Relaxed structures: Fd-3m Si(110) on Fm-3m K2Pt(110)

2 cells of Si(110) on 1 of K2Pt(110), with [001] along [1-10]; the film is strained by −2.4% and −2.4% in the plane and +1.6% along its normal. The learned potential PET-MAD placed the film on the substrate, for up to three pairs of terminations. DFT then relaxed up to 6 Å on each side of the interface, with the rest of the substrate held and the rest of the film rigid, and the same atoms of each slab alone.

The interface (H4K18Pt9Si48), relaxed in r2SCAN+rVV10:
79
Lattice="5.2999 0 0 0 7.4952 0 0 0 60.48" pbc="T T F"
K 2.652 1.771 6.983
K 2.651 5.721 6.987
Pt 5.294 7.491 7.141
Pt 2.645 3.746 9.562
K 5.298 1.88 9.662
K 0.001 5.613 9.667
Pt 0 0 12.274
K 2.65 1.874 12.274
K 2.65 5.621 12.274
K 0 1.874 14.924
Pt 2.65 3.748 14.924
K 0 5.621 14.924
Pt 0 0 17.574
K 2.65 1.874 17.574
K 2.65 5.621 17.574
K 0 1.874 20.224
Pt 2.65 3.748 20.224
K 0 5.621 20.224
Pt 0 0 22.874
K 2.65 1.874 22.874
K 2.65 5.621 22.874
K 5.284 5.56 25.449
K 5.286 1.915 25.464
Pt 2.632 3.745 25.491
K 2.554 2.021 28.249
K 2.554 5.5 28.245
Pt 0.849 0.013 30.042
Si 3.618 3.761 30.736
Si 3.284 0.013 30.765
Si 4.909 1.842 30.858
Si 4.908 5.679 30.858
Si 2.326 3.761 32.729
Si 0.935 1.882 32.825
Si 0.936 5.64 32.825
Si 2.323 0.014 32.931
Si 3.657 0.013 34.835
Si 4.977 1.918 34.805
Si 3.568 3.761 34.758
Si 4.977 5.605 34.805
Si 2.325 0.014 36.757
Si 0.969 1.887 36.756
Si 2.325 3.761 36.757
Si 0.969 5.634 36.756
Si 3.619 0.013 38.707
Si 4.975 1.888 38.707
Si 3.619 3.761 38.707
Si 4.975 5.635 38.707
Si 2.325 0.014 40.658
Si 0.969 1.887 40.657
Si 2.325 3.761 40.658
Si 0.969 5.634 40.657
Si 3.619 0.013 42.608
Si 4.975 1.888 42.608
Si 3.619 3.761 42.608
Si 4.975 5.635 42.608
Si 2.325 0.014 44.559
Si 0.969 1.887 44.558
Si 2.325 3.761 44.559
Si 0.969 5.634 44.558
Si 3.619 0.013 46.509
Si 4.975 1.888 46.509
Si 3.619 3.761 46.509
Si 4.975 5.635 46.509
Si 2.323 0.018 48.452
Si 0.971 1.891 48.453
Si 2.323 3.765 48.452
Si 0.971 5.639 48.453
Si 3.615 0.02 50.398
Si 4.976 1.894 50.397
Si 3.615 3.768 50.398
Si 4.976 5.642 50.397
Si 2.319 0.025 52.342
Si 0.97 1.898 52.342
Si 2.319 3.773 52.342
Si 0.97 5.646 52.342
H 3.231 0.027 53.525
H 0.057 1.898 53.525
H 3.231 3.775 53.525
H 0.057 5.646 53.525

The strained slab of Fd-3m Si(110) alone (H4Si48), relaxed in r2SCAN+rVV10:
52
Lattice="5.2999 0 0 0 7.4952 0 0 0 36" pbc="T T F"
Si 3.337 0.011 6.536
Si 3.337 3.759 6.536
Si 4.491 1.885 7.282
Si 4.491 5.633 7.283
Si 2.316 0.009 8.704
Si 2.316 3.756 8.704
Si 0.943 1.883 8.791
Si 0.943 5.63 8.791
Si 3.568 0.009 10.706
Si 3.568 3.757 10.706
Si 4.937 1.883 10.751
Si 4.937 5.631 10.751
Si 2.301 0.009 12.688
Si 0.945 1.882 12.688
Si 2.301 3.756 12.688
Si 0.945 5.629 12.688
Si 3.595 0.008 14.638
Si 4.951 1.882 14.638
Si 3.595 3.755 14.638
Si 4.951 5.63 14.638
Si 2.301 0.009 16.589
Si 0.945 1.882 16.589
Si 2.301 3.756 16.589
Si 0.945 5.629 16.589
Si 3.595 0.008 18.539
Si 4.951 1.882 18.54
Si 3.595 3.755 18.539
Si 4.951 5.63 18.54
Si 2.301 0.009 20.49
Si 0.945 1.882 20.49
Si 2.301 3.756 20.49
Si 0.945 5.629 20.49
Si 3.595 0.008 22.44
Si 4.951 1.882 22.44
Si 3.595 3.755 22.44
Si 4.951 5.63 22.44
Si 2.299 0.012 24.384
Si 0.947 1.886 24.384
Si 2.299 3.76 24.384
Si 0.947 5.633 24.384
Si 3.59 0.015 26.329
Si 4.952 1.889 26.328
Si 3.59 3.763 26.329
Si 4.952 5.636 26.328
Si 2.295 0.02 28.274
Si 0.946 1.893 28.274
Si 2.295 3.767 28.274
Si 0.946 5.641 28.274
H 3.207 0.022 29.456
H 0.033 1.893 29.456
H 3.207 3.769 29.456
H 0.033 5.641 29.456
